Relaxed point defects in Li2SnMgSe4 (I-4)

Each is one defect in a periodic cell, named by the atoms that it adds and removes. Nearby atoms may have rearranged, and its site needn't be the most stable one. Unless it was free, the lattice is the bulk crystal's, which may come from another functional.

One Se vacancy (Li12Mg6Se23Sn6, charge +2), loosely relaxed in r2SCAN+rVV10:
47
Lattice="2.9726 -8.9179 -5.7496 2.9726 8.9179 -5.7496 8.9179 -2.9726 5.7496" pbc="T T T"
Li 5.888 -2.983 -8.771
Li 5.785 3.124 -8.406
Mg 9.223 -0.479 -8.147
Se 4.402 -4.413 -7.217
Se 4.517 1.411 -7.233
Se 7.299 -1.675 -7.126
Sn 6.341 -5.458 -6.171
Sn 5.931 -0.027 -5.718
Sn 5.925 5.935 -5.73
Li 8.975 -2.975 -5.615
Se 7.516 1.39 -4.353
Se 13.3 -4.5 -4.3
Se 4.416 -1.414 -4.267
Se 10.44 -1.402 -4.285
Se 4.455 4.441 -4.311
Se 7.422 -4.51 -4.184
Mg 6.067 2.954 -3.005
Li 8.947 -6.07 -2.877
Mg 11.831 -2.996 -2.862
Li 2.894 0.032 -2.913
Mg 5.877 -2.897 -2.834
Li 8.947 -0.009 -2.843
Se 10.366 -10.36 -1.458
Se 10.288 -4.481 -1.488
Se 7.455 -1.462 -1.465
Se 4.439 1.528 -1.525
Se 10.382 1.518 -1.485
Se 7.459 -7.449 -1.411
Se 4.458 -4.456 -1.407
Se 1.542 -1.452 -1.426
Se 7.401 4.479 -1.443
Li 11.596 5.692 -0.226
Li 11.888 -0.018 -0.083
Li 5.979 -5.926 0.029
Li 11.85 -5.804 0.006
Sn 8.887 -2.968 -0.023
Li 5.984 0.024 -0.019
Sn 8.897 2.95 -0.038
Sn 8.985 -8.868 0.069
Se 4.466 -1.474 1.399
Se 10.427 -1.522 1.367
Se 7.433 1.492 1.425
Se 10.5 -7.409 1.451
Se 7.434 -4.41 1.475
Mg 8.927 -0.066 2.775
Mg 8.95 -5.919 2.867
Li 5.93 -2.97 2.861

One Se vacancy (Li12Mg6Se23Sn6, charge -2), relaxed in r2SCAN+rVV10:
47
Lattice="2.9726 -8.9179 -5.7496 2.9726 8.9179 -5.7496 8.9179 -2.9726 5.7496" pbc="T T T"
Li 6 -3.181 -8.515
Se 7.382 -1.291 -7.429
Se 4.483 1.479 -7.288
Se 4.558 -4.633 -7.062
Li 8.974 -2.856 -5.973
Li 2.999 -3.069 -5.769
Sn 5.923 -0.004 -5.788
Li 3.042 3.043 -5.799
Li 14.597 -3.293 -5.49
Li 8.861 2.999 -5.463
Sn 5.832 -6.308 -5.437
Se 7.549 -4.454 -4.624
Se 10.428 -1.393 -4.45
Se 4.539 4.526 -4.377
Se 4.505 -1.535 -4.328
Se 7.35 1.402 -4.231
Se 13.211 -4.724 -4.07
Mg 5.995 -8.66 -3.011
Li 8.824 -5.848 -2.985
Mg 6.121 -3.14 -3.019
Mg 11.76 -2.925 -2.943
Li 8.969 -0.052 -2.924
Li 2.963 -0.006 -2.889
Li 2.91 -5.773 -2.809
Mg 5.839 2.978 -2.842
Se 4.774 -4.746 -1.555
Se 7.111 -6.999 -1.53
Se 10.364 -4.478 -1.456
Se 7.459 -1.519 -1.503
Se 10.375 1.52 -1.465
Se 7.546 4.397 -1.505
Se 4.432 1.424 -1.447
Se 1.349 -1.181 -1.315
Se 10.697 -10.558 -1.244
Sn 8.937 -8.741 -0.27
Sn 3.092 -2.934 -0.241
Sn 8.913 -2.975 -0.026
Li 5.901 -0.068 -0.028
Sn 8.828 2.851 0.048
Se 10.475 -1.497 1.33
Se 10.356 -7.337 1.54
Se 7.414 -4.323 1.498
Se 4.448 -1.455 1.545
Se 7.39 1.362 1.525
Mg 8.937 -5.765 2.966
Li 6.07 -2.809 3.003
Mg 9.033 -0.112 2.955

One Se vacancy (Li12Mg6Se23Sn6, charge +1, atomic moments summing to 0.6 μB), loosely relaxed in r2SCAN+rVV10:
47
Lattice="2.9726 -8.9179 -5.7496 2.9726 8.9179 -5.7496 8.9179 -2.9726 5.7496" pbc="T T T"
Li 5.743 -3.014 -8.733
Li 5.857 3.106 -8.448
Mg 9.225 -0.504 -8.131
Se 4.321 -4.429 -7.163
Se 4.534 1.43 -7.238
Se 7.284 -1.692 -7.118
Sn 6.685 -5.101 -6.534
Li 2.968 -2.869 -5.726
Sn 5.942 -0.029 -5.718
Sn 5.912 5.918 -5.719
Li 8.901 -3.083 -5.474
Se 13.318 -4.451 -4.356
Se 7.553 1.405 -4.401
Se 4.422 -1.4 -4.264
Se 10.43 -1.427 -4.277
Se 4.464 4.445 -4.262
Se 7.29 -4.625 -4.112
Mg 6.029 2.822 -2.969
Li 8.953 -6.007 -2.897
Mg 11.846 -3.006 -2.851
Mg 5.919 -2.9 -2.866
Li 2.926 0.057 -2.886
Li 8.864 5.913 -2.894
Li 8.934 -0.009 -2.844
Se 10.332 -10.373 -1.497
Se 4.435 1.458 -1.504
Se 10.381 1.514 -1.472
Se 7.487 -7.468 -1.427
Se 10.32 -4.474 -1.439
Se 4.46 -4.425 -1.409
Se 1.541 -1.481 -1.441
Se 7.436 -1.433 -1.434
Se 7.368 4.439 -1.443
Li 11.642 5.744 -0.265
Li 6.001 -5.909 -0.026
Sn 8.885 -2.948 -0.016
Li 11.899 -0.012 -0.046
Li 5.932 0.069 -0.008
Sn 8.88 2.961 -0.035
Sn 8.982 -8.894 0.061
Se 4.446 -1.493 1.407
Se 10.416 -1.51 1.398
Se 7.43 1.507 1.424
Se 10.475 -7.436 1.468
Se 7.433 -4.413 1.465
Mg 8.94 -0.009 2.817
Mg 8.936 -5.926 2.863

One Li vacancy (Li11Mg6Se24Sn6, charge -1), loosely relaxed in r2SCAN+rVV10:
47
Lattice="2.9726 -8.9179 -5.7496 2.9726 8.9179 -5.7496 8.9179 -2.9726 5.7496" pbc="T T T"
Li 5.956 -2.977 -8.624
Se 4.62 1.53 -7.301
Se 4.502 -4.463 -7.194
Se 7.409 -1.49 -7.197
Li 8.92 -2.969 -5.763
Sn 5.909 0.01 -5.781
Li 3.05 2.94 -5.827
Li 3.002 -8.834 -5.671
Sn 5.929 -5.972 -5.707
Li 2.941 -3.046 -5.68
Se 7.448 -4.479 -4.31
Se 13.374 -4.483 -4.285
Se 4.457 -1.461 -4.296
Se 10.402 -1.468 -4.306
Se 7.424 1.446 -4.306
Se 4.464 4.496 -4.312
Se 4.415 -7.261 -4.188
Mg 5.898 -8.88 -2.901
Li 8.923 -5.932 -2.871
Mg 5.905 -3.027 -2.863
Li 2.957 -0.018 -2.871
Li 8.907 -0.015 -2.885
Mg 5.937 2.967 -2.887
Mg 11.925 -2.923 -2.839
Se 4.29 -4.491 -1.551
Se 7.467 -7.431 -1.457
Se 7.447 -1.519 -1.455
Se 10.375 1.488 -1.461
Se 7.472 4.453 -1.461
Se 10.368 -10.392 -1.441
Se 10.407 -4.456 -1.431
Se 1.478 -1.456 -1.412
Se 4.421 1.482 -1.448
Li 5.869 -5.918 -0.081
Sn 8.933 -8.878 0.033
Sn 2.993 -2.984 -0.035
Sn 8.92 -2.985 -0.002
Li 5.937 -0.011 -0.001
Sn 8.937 2.978 -0.002
Se 7.434 -4.451 1.431
Se 10.416 -1.506 1.424
Se 7.442 1.518 1.446
Se 4.436 -1.506 1.453
Se 10.438 -7.578 1.553
Mg 8.962 -5.966 2.852
Li 5.954 -2.96 2.863
Mg 8.928 -0.002 2.886

One Mg vacancy (Li12Mg5Se24Sn6, charge -2), loosely relaxed in r2SCAN+rVV10:
47
Lattice="2.9726 -8.9179 -5.7496 2.9726 8.9179 -5.7496 8.9179 -2.9726 5.7496" pbc="T T T"
Li 5.978 -3.074 -8.679
Mg 8.91 -0.018 -8.644
Li 5.942 2.973 -8.585
Se 4.431 -4.448 -7.177
Se 7.396 -1.514 -7.227
Se 4.509 1.459 -7.155
Li 8.965 -3.14 -5.91
Sn 5.958 -6.001 -5.822
Sn 6.039 0.008 -5.68
Sn 11.855 -0.014 -5.744
Sn 5.901 5.944 -5.681
Li 8.753 2.923 -5.617
Li 3.144 3.036 -5.581
Se 4.438 -7.395 -4.293
Se 7.402 -4.501 -4.32
Se 13.391 -4.503 -4.28
Se 4.453 -1.479 -4.321
Se 10.389 -1.519 -4.331
Se 7.276 1.476 -4.141
Se 4.703 4.455 -4.127
Li 8.882 -5.965 -2.896
Mg 5.937 -2.979 -2.886
Mg 11.92 -2.974 -2.852
Li 8.944 0.066 -2.923
Li 8.8 5.945 -2.856
Li 3.071 0.036 -2.817
Mg 11.864 2.983 -2.835
Se 4.471 1.722 -1.631
Se 7.433 4.255 -1.622
Se 10.34 -10.396 -1.463
Se 10.347 -4.456 -1.451
Se 1.532 -1.462 -1.47
Se 7.489 -1.479 -1.482
Se 7.404 -7.42 -1.4
Se 4.423 -4.426 -1.432
Se 10.458 1.447 -1.361
Li 5.885 0.165 -0.185
Sn 8.901 3.028 -0.065
Li 11.868 -5.942 0.009
Sn 8.898 -2.957 0.014
Li 11.883 5.935 0.001
Se 4.502 -1.411 1.361
Se 7.434 1.527 1.419
Se 10.366 -7.47 1.463
Se 7.41 -4.408 1.471
Se 10.402 -1.536 1.479
Mg 8.901 0.021 2.857

One Mg vacancy (Li12Mg5Se24Sn6, charge -1, atomic moments summing to 0.6 μB), loosely relaxed in r2SCAN+rVV10:
47
Lattice="2.9726 -8.9179 -5.7496 2.9726 8.9179 -5.7496 8.9179 -2.9726 5.7496" pbc="T T T"
Li 5.983 -3.061 -8.641
Se 4.449 -4.453 -7.188
Se 7.404 -1.484 -7.212
Se 4.488 1.477 -7.204
Li 8.953 -3.113 -5.88
Sn 5.968 -5.964 -5.797
Sn 5.979 0.031 -5.725
Sn 11.853 -0.006 -5.737
Li 8.815 2.966 -5.655
Sn 5.96 5.919 -5.723
Li 3.083 2.967 -5.635
Se 4.459 -7.399 -4.319
Se 7.424 -4.488 -4.312
Se 13.391 -4.508 -4.284
Se 4.461 -1.458 -4.316
Se 10.358 -1.494 -4.321
Se 7.256 1.564 -4.192
Se 4.676 4.385 -4.197
Mg 5.947 -8.919 -2.896
Li 8.882 -5.961 -2.876
Li 2.98 -5.947 -2.87
Mg 5.956 -2.964 -2.893
Mg 11.888 -2.983 -2.867
Li 8.918 0.073 -2.876
Li 8.798 5.918 -2.858
Li 3.071 0.047 -2.826
Mg 11.884 2.981 -2.84
Se 4.514 1.749 -1.605
Se 7.395 4.205 -1.592
Se 10.317 -10.416 -1.455
Se 4.45 -4.447 -1.465
Se 7.479 -1.471 -1.462
Se 7.406 -7.418 -1.401
Se 10.346 -4.46 -1.44
Se 1.552 -1.479 -1.445
Se 10.443 1.463 -1.374
Li 5.914 0.147 -0.14
Li 11.87 -5.944 0.01
Sn 8.902 -2.962 0.019
Sn 8.899 2.995 -0.025
Li 11.879 5.938 -0.005
Se 4.493 -1.445 1.381
Se 10.375 -7.471 1.461
Se 7.417 -4.41 1.484
Se 10.397 -1.537 1.491
Se 7.428 1.517 1.451
Mg 8.891 0.001 2.882

One Sn vacancy (Li12Mg6Se24Sn5, charge -4), relaxed in r2SCAN+rVV10:
47
Lattice="2.9726 -8.9179 -5.7496 2.9726 8.9179 -5.7496 8.9179 -2.9726 5.7496" pbc="T T T"
Li 5.901 -0.006 -11.304
Li 6.118 -2.944 -8.578
Mg 8.864 -0.166 -8.577
Li 5.832 3.048 -8.647
Se 4.5 -4.487 -7.278
Se 4.467 1.674 -7.267
Se 7.37 -1.456 -7.224
Li 3.097 -2.814 -5.856
Sn 5.943 -5.957 -5.777
Li 8.735 -2.834 -5.825
Sn 11.848 0.029 -5.736
Li 3.124 2.834 -5.686
Li 8.814 2.779 -5.697
Sn 5.98 5.88 -5.747
Se 10.356 -1.45 -4.351
Se 4.496 -7.369 -4.256
Se 7.388 -4.484 -4.3
Se 4.305 -1.479 -4.284
Se 4.544 4.447 -4.251
Se 7.547 1.411 -4.186
Se 13.32 -4.505 -4.147
Mg 5.774 -2.889 -3.001
Li 8.921 -5.94 -2.94
Li 2.936 -0.157 -2.866
Mg 6.157 2.909 -2.932
Mg 11.936 2.918 -2.857
Li 8.882 5.916 -2.885
Mg 11.939 -2.741 -2.774
Li 9.014 0.124 -2.835
Se 7.489 -7.46 -1.553
Se 10.349 -4.407 -1.547
Se 7.502 -1.534 -1.534
Se 4.399 1.521 -1.544
Se 10.369 -10.429 -1.409
Se 4.48 -4.493 -1.428
Se 1.432 -1.504 -1.308
Se 10.512 1.469 -1.277
Se 7.429 4.521 -1.336
Li 5.962 0.006 -0.199
Sn 8.879 -3.021 -0.015
Sn 8.961 3.017 0.01
Se 10.442 -7.329 1.27
Se 4.534 -1.485 1.343
Se 7.413 -4.519 1.444
Se 7.418 1.485 1.385
Se 10.342 -1.577 1.485
Mg 8.877 -0.025 2.867

One Sn vacancy (Li12Mg6Se24Sn5, charge -3, atomic moments summing to 0.6 μB), relaxed in r2SCAN+rVV10:
47
Lattice="2.9726 -8.9179 -5.7496 2.9726 8.9179 -5.7496 8.9179 -2.9726 5.7496" pbc="T T T"
Li 5.925 -0.001 -11.365
Li 6.054 -2.929 -8.581
Mg 8.861 -0.105 -8.582
Li 5.909 3.001 -8.621
Se 4.49 -4.475 -7.261
Se 4.526 1.566 -7.252
Se 7.307 -1.392 -7.222
Sn 5.958 -5.941 -5.783
Li 3.088 -2.837 -5.803
Li 8.736 -2.806 -5.812
Sn 11.864 0.026 -5.74
Li 3.126 2.82 -5.681
Li 8.8 2.793 -5.692
Sn 5.974 5.9 -5.736
Se 4.499 -7.365 -4.284
Se 7.402 -4.47 -4.306
Se 4.385 -1.432 -4.316
Se 10.379 -1.438 -4.321
Se 7.451 1.381 -4.251
Se 13.341 -4.507 -4.208
Se 4.526 4.472 -4.244
Mg 5.809 -2.881 -2.993
Li 8.916 -5.938 -2.938
Li 2.977 -0.129 -2.884
Li 8.938 0.102 -2.872
Mg 6.123 2.909 -2.929
Mg 11.924 2.937 -2.855
Li 8.896 5.918 -2.879
Mg 11.938 -2.828 -2.8
Se 7.486 -7.443 -1.519
Se 10.357 -4.439 -1.519
Se 7.493 -1.528 -1.509
Se 4.409 1.519 -1.525
Se 10.374 -10.42 -1.418
Se 4.479 -4.468 -1.432
Se 7.43 4.511 -1.357
Se 1.466 -1.498 -1.35
Se 10.466 1.457 -1.34
Li 5.946 -0.002 -0.148
Sn 8.887 -3.018 -0.016
Sn 8.945 2.998 0.002
Se 10.443 -7.387 1.354
Se 7.416 -4.505 1.446
Se 4.509 -1.488 1.39
Se 7.42 1.487 1.397
Se 10.357 -1.58 1.482
Mg 8.892 -0.021 2.864

One interstitial Se atom (Li12Mg6Se25Sn6, charge -2), loosely relaxed in r2SCAN+rVV10:
49
Lattice="2.9726 -8.9179 -5.7496 2.9726 8.9179 -5.7496 8.9179 -2.9726 5.7496" pbc="T T T"
Li 5.9 2.887 -8.731
Li 6.032 -3.062 -8.639
Se 4.502 -4.543 -7.286
Se 4.45 1.384 -7.273
Se 7.468 -1.436 -7.249
Li 9.003 -3.021 -5.851
Sn 5.771 5.793 -5.923
Sn 5.93 -0.051 -5.782
Sn 5.922 -5.957 -5.729
Li 3.437 8.686 -5.467
Li 8.601 3.284 -5.313
Se 4.428 -1.534 -4.358
Se 10.498 -1.517 -4.425
Se 4.31 4.312 -4.431
Se 13.541 -4.555 -4.322
Se 7.488 -4.513 -4.331
Se 7.25 1.392 -4.188
Se 4.673 -7.423 -4.113
Mg 11.915 -3.089 -3.025
Li 8.947 -0.073 -3.044
Mg 5.935 -3.046 -2.888
Li 2.963 0.023 -2.93
Se 8.913 -8.87 -2.833
Mg 5.847 3.022 -2.841
Li 8.67 -6.228 -2.708
Mg 6.282 -8.742 -2.606
Se 10.446 1.492 -1.732
Se 7.607 4.552 -1.701
Se 10.295 -4.492 -1.569
Se 1.456 -1.56 -1.631
Se 4.383 -4.584 -1.521
Se 7.425 -1.454 -1.509
Se 4.434 1.465 -1.394
Se 10.895 -10.652 -0.964
Se 7.132 -7.122 -0.745
Sn 9.023 -8.924 -0.19
Li 11.904 -5.961 -0.166
Li 11.787 -0.061 -0.191
Sn 9.122 3.08 -0.241
Sn 8.924 -2.941 -0.092
Li 5.925 -0.046 0.162
Se 7.677 1.739 1.247
Se 10.508 -7.449 1.323
Se 4.151 -1.725 1.322
Se 10.369 -1.46 1.37
Se 7.402 -4.136 1.515
Mg 8.899 -5.924 2.553
Mg 8.707 -0.118 2.909
Li 6.18 -2.525 3.044

One interstitial Se atom (Li12Mg6Se25Sn6, charge -1, atomic moments summing to 0.6 μB), loosely relaxed in r2SCAN+rVV10:
49
Lattice="2.9726 -8.9179 -5.7496 2.9726 8.9179 -5.7496 8.9179 -2.9726 5.7496" pbc="T T T"
Li 5.989 -3.105 -8.684
Li 5.917 2.881 -8.693
Mg 9.079 0.039 -8.411
Se 4.472 1.355 -7.293
Se 4.507 -4.526 -7.241
Se 7.41 -1.565 -7.245
Li 8.999 -3.086 -5.857
Sn 5.943 -0.075 -5.803
Sn 5.944 -5.975 -5.731
Li 3.345 8.711 -5.561
Li 8.621 3.436 -5.397
Se 4.407 4.377 -4.453
Se 13.524 -4.589 -4.378
Se 10.487 -1.648 -4.368
Se 7.467 -4.499 -4.328
Se 4.432 -1.489 -4.335
Se 7.319 1.409 -4.267
Se 4.61 -7.438 -4.17
Li 8.981 -0.081 -3.071
Mg 11.937 -3.189 -2.971
Mg 5.958 -2.98 -2.908
Li 2.972 0.058 -2.94
Mg 5.891 3.013 -2.881
Se 8.737 -8.486 -2.581
Li 8.613 -5.996 -2.639
Se 10.471 1.457 -1.731
Se 7.607 4.508 -1.688
Se 4.4 -4.517 -1.564
Se 1.511 -1.53 -1.617
Se 10.315 -4.519 -1.473
Se 7.469 -1.428 -1.519
Se 4.454 1.482 -1.433
Se 10.811 -10.693 -1.17
Se 6.885 -7.401 -0.608
Sn 9.104 2.999 -0.253
Sn 2.896 -3.043 -0.161
Li 11.874 -0.036 -0.194
Sn 9.05 -9.092 -0.07
Li 11.92 -5.995 -0.08
Sn 8.966 -2.88 -0.07
Li 5.97 0.019 0.087
Se 4.286 -1.611 1.325
Se 7.631 1.698 1.28
Se 10.473 -7.511 1.352
Se 10.421 -1.405 1.373
Se 7.456 -4.169 1.484
Mg 8.933 -5.923 2.613
Li 6.081 -2.6 2.941
Mg 8.783 -0.046 2.897

One interstitial Mg atom (Li12Mg7Se24Sn6, charge +1, atomic moments summing to 0.7 μB), relaxed in r2SCAN+rVV10:
49
Lattice="2.9726 -8.9179 -5.7496 2.9726 8.9179 -5.7496 8.9179 -2.9726 5.7496" pbc="T T T"
Li 5.95 -2.949 -8.611
Mg 8.906 -0.019 -8.612
Se 7.368 -1.468 -7.174
Se 4.469 1.519 -7.218
Se 4.553 -4.364 -7.091
Sn 5.901 0.03 -5.757
Sn 5.987 -5.916 -5.694
Li 2.993 -3 -5.672
Li 8.851 -2.921 -5.697
Sn 11.887 -0.031 -5.735
Li 3.139 2.986 -5.67
Se 7.387 1.531 -4.365
Se 4.483 -7.4 -4.302
Se 13.477 -4.403 -4.309
Se 10.414 -1.484 -4.277
Se 4.382 -1.372 -4.292
Se 4.48 4.562 -4.276
Se 7.463 -4.474 -4.224
Li 8.851 0.025 -3.114
Mg 5.867 -2.931 -2.957
Li 3.011 -5.971 -2.862
Li 8.907 -6.04 -2.902
Mg 5.953 3.019 -2.881
Mg 11.903 -2.997 -2.846
Li 2.96 0.076 -2.826
Se 10.545 -4.723 -1.593
Se 10.358 -10.421 -1.462
Se 7.478 -7.47 -1.455
Se 4.441 -4.43 -1.477
Se 1.505 -1.493 -1.484
Se 7.434 -1.469 -1.52
Se 4.435 1.55 -1.452
Se 10.306 1.507 -1.407
Se 7.404 4.569 -1.431
Li 5.919 -5.988 -0.08
Mg 8.912 -0.111 -0.064
Li 5.773 -0.035 -0.08
Li 0.059 0.053 -0.053
Sn 8.919 -3.349 -0.032
Sn 2.99 -2.948 -0.021
Sn 8.936 3.212 0.001
Se 7.541 1.482 1.369
Se 10.431 -7.529 1.463
Se 4.464 -1.513 1.455
Se 10.371 -1.417 1.487
Se 7.292 -4.654 1.554
Mg 8.967 -6.008 2.849
Li 5.957 -2.987 2.83
Mg 8.986 0.055 3.122

One interstitial Sn atom (Li12Mg6Se24Sn7, charge +4), loosely relaxed in r2SCAN+rVV10:
49
Lattice="2.9726 -8.9179 -5.7496 2.9726 8.9179 -5.7496 8.9179 -2.9726 5.7496" pbc="T T T"
Li 5.938 -2.929 -8.678
Li 5.932 2.884 -8.664
Mg 8.534 0.038 -8.646
Se 7.345 -1.538 -7.157
Se 4.518 1.543 -7.154
Se 4.57 -4.316 -7.115
Sn 5.779 5.664 -6.109
Sn 6.008 -5.894 -5.776
Li 8.818 -2.95 -5.666
Sn 5.936 0.004 -5.731
Li 2.994 2.933 -5.664
Li 8.742 3.194 -5.667
Li 3.154 8.666 -5.668
Li 3.051 -2.958 -5.615
Sn 11.832 -0.06 -5.392
Se 4.359 -7.34 -4.471
Se 7.546 1.446 -4.379
Se 13.311 -4.413 -4.262
Se 4.534 4.548 -4.284
Se 7.506 -4.59 -4.236
Se 4.517 -1.423 -4.237
Se 10.293 -1.522 -4.144
Sn 8.888 -8.922 -3.133
Mg 6.066 -2.937 -2.96
Mg 6.008 2.886 -2.97
Li 8.719 5.774 -2.971
Li 3.036 -0.01 -2.905
Mg 11.798 2.992 -2.921
Li 9.098 -5.781 -2.825
Li 8.887 0.075 -2.805
Mg 11.863 -2.952 -2.681
Se 4.496 -4.503 -1.64
Se 1.537 -1.496 -1.571
Se 10.27 -10.312 -1.477
Se 7.497 -7.562 -1.466
Se 7.545 -1.522 -1.464
Se 4.398 1.536 -1.54
Se 10.387 1.497 -1.382
Se 7.3 4.493 -1.422
Se 10.447 -4.503 -1.276
Li 5.914 -0.024 -0.409
Sn 9.046 3.233 -0.215
Sn 8.952 -2.967 0.041
Se 7.381 -4.394 1.44
Se 4.276 -1.448 1.425
Se 10.402 -7.451 1.53
Se 10.459 -1.566 1.499
Se 7.592 1.458 1.496
Mg 9.253 0.036 2.97

One interstitial Sn atom (Li12Mg6Se24Sn7, charge +2), loosely relaxed in r2SCAN+rVV10:
49
Lattice="2.9726 -8.9179 -5.7496 2.9726 8.9179 -5.7496 8.9179 -2.9726 5.7496" pbc="T T T"
Li 6.104 -2.809 -8.382
Se 4.706 1.345 -7.373
Se 4.444 -4.494 -7.124
Se 7.59 -1.453 -7.087
Li 3.182 2.67 -6.064
Sn 5.997 -5.98 -5.705
Li 2.943 -2.93 -5.679
Sn 6.044 -0.011 -5.716
Sn 11.842 -0.009 -5.678
Li 8.918 -2.932 -5.591
Se 13.328 -4.525 -4.406
Se 4.513 4.53 -4.436
Se 4.467 -7.398 -4.297
Se 7.457 -4.511 -4.271
Se 4.487 -1.419 -4.315
Se 7.473 1.513 -4.292
Se 10.41 -1.454 -4.174
Mg 5.989 -8.862 -2.868
Li 3.043 -5.891 -2.92
Li 8.951 -5.947 -2.857
Mg 5.954 -2.962 -2.908
Li 3.013 0.035 -2.911
Li 8.873 -0.004 -2.875
Mg 5.883 2.946 -2.942
Mg 11.903 -3.026 -2.847
Se 7.235 4.678 -1.615
Se 4.452 -4.438 -1.473
Se 7.443 -1.465 -1.469
Se 1.519 -1.41 -1.508
Se 4.439 1.49 -1.468
Se 10.272 1.633 -1.518
Se 7.519 -7.415 -1.437
Se 10.39 -4.48 -1.429
Se 10.247 -10.534 -1.343
Sn 8.653 3.215 -0.223
Sn 8.855 -3.007 -0.069
Sn 3.056 -2.846 -0.124
Li 5.963 -5.934 -0.039
Li 0.06 0.013 0.009
Li 5.963 0.02 -0.025
Se 7.404 -4.417 1.439
Se 10.352 -1.524 1.426
Se 4.463 -1.449 1.411
Sn 10.644 1.426 1.374
Se 7.475 1.575 1.388
Se 10.413 -7.48 1.466
Mg 8.967 -5.885 2.805
Li 5.919 -2.926 2.755
Mg 8.741 -0.148 3.054

One interstitial Sn atom (Li12Mg6Se24Sn7, charge +3, atomic moments summing to 0.7 μB), loosely relaxed in r2SCAN+rVV10:
49
Lattice="2.9726 -8.9179 -5.7496 2.9726 8.9179 -5.7496 8.9179 -2.9726 5.7496" pbc="T T T"
Li 6.171 -2.841 -8.368
Se 4.751 1.331 -7.389
Se 4.487 -4.521 -7.24
Se 7.619 -1.447 -7.079
Li 3.264 2.642 -6.036
Li 3.04 -8.924 -5.716
Sn 6.044 -6.012 -5.726
Sn 6.074 -0.018 -5.708
Sn 11.824 -0.008 -5.664
Li 8.913 -2.907 -5.549
Se 13.303 -4.598 -4.418
Se 4.415 4.525 -4.447
Se 4.458 -7.361 -4.33
Se 7.462 -4.528 -4.272
Se 4.5 -1.439 -4.339
Se 7.487 1.535 -4.292
Se 10.425 -1.455 -4.136
Mg 5.857 2.938 -2.973
Mg 5.961 -8.814 -2.86
Li 3.047 -5.873 -2.925
Mg 5.935 -2.987 -2.903
Li 3.054 0.036 -2.93
Li 8.856 -0.01 -2.872
Li 8.973 -5.96 -2.842
Mg 11.926 -3.026 -2.824
Se 7.171 4.713 -1.64
Se 7.41 -1.453 -1.473
Se 1.493 -1.376 -1.539
Se 4.499 1.451 -1.457
Se 10.247 1.652 -1.465
Se 7.53 -7.408 -1.433
Se 10.385 -4.451 -1.419
Se 4.421 -4.436 -1.443
Se 10.206 -10.591 -1.298
Sn 8.594 3.268 -0.281
Sn 3.01 -2.819 -0.154
Sn 8.84 -2.972 -0.092
Li 5.984 -5.911 -0.036
Li 11.855 -5.893 0.04
Li 5.964 -0.024 0.028
Sn 10.562 1.441 1.341
Se 10.429 -7.48 1.444
Se 4.396 -1.461 1.435
Se 10.37 -1.436 1.426
Se 7.578 1.56 1.398
Se 7.431 -4.379 1.454
Li 5.895 -2.92 2.74
Mg 8.984 -5.892 2.784
Mg 8.743 -0.24 3.141

One interstitial Sn atom (Li12Mg6Se24Sn7, charge +1, atomic moments summing to 0.7 μB), loosely relaxed in r2SCAN+rVV10:
49
Lattice="2.9726 -8.9179 -5.7496 2.9726 8.9179 -5.7496 8.9179 -2.9726 5.7496" pbc="T T T"
Li 6.124 -2.878 -8.4
Se 4.657 1.399 -7.326
Se 4.461 -4.524 -7.089
Se 7.547 -1.452 -7.057
Sn 6.012 -5.997 -5.687
Li 2.973 -2.942 -5.692
Sn 11.862 -0.056 -5.667
Sn 6.025 0.034 -5.706
Li 3.056 8.861 -5.709
Li 8.88 -2.921 -5.558
Se 4.456 4.56 -4.539
Se 13.375 -4.543 -4.363
Se 4.489 -7.436 -4.28
Se 4.498 -1.421 -4.304
Se 7.484 -4.553 -4.225
Se 10.43 -1.494 -4.156
Se 7.449 1.53 -4.242
Mg 5.836 3.062 -2.991
Mg 6 -8.924 -2.857
Li 3.047 -5.913 -2.926
Mg 5.977 -2.967 -2.905
Li 8.91 -0.003 -2.859
Li 3.043 0.066 -2.912
Li 8.974 -6.023 -2.814
Mg 11.945 -3.063 -2.83
Se 7.03 4.933 -1.77
Se 1.546 -1.406 -1.553
Se 4.472 -4.45 -1.488
Se 7.477 -1.492 -1.464
Se 4.489 1.53 -1.475
Se 10.356 1.561 -1.522
Se 7.501 -7.466 -1.4
Se 10.393 -4.499 -1.419
Se 10.264 -10.598 -1.319
Sn 8.519 3.334 -0.36
Li 12.018 -0.222 -0.32
Sn 3.06 -2.854 -0.141
Li 5.954 -5.948 -0.011
Sn 8.875 -3.029 -0.028
Li 6.056 0.076 -0.038
Se 4.488 -1.379 1.315
Sn 10.47 1.527 1.298
Se 10.437 -7.493 1.437
Se 10.358 -1.526 1.423
Se 7.404 -4.441 1.468
Se 7.531 1.501 1.503
Li 5.886 -2.875 2.708
Mg 8.983 -5.932 2.822
Mg 8.77 -0.197 3.097
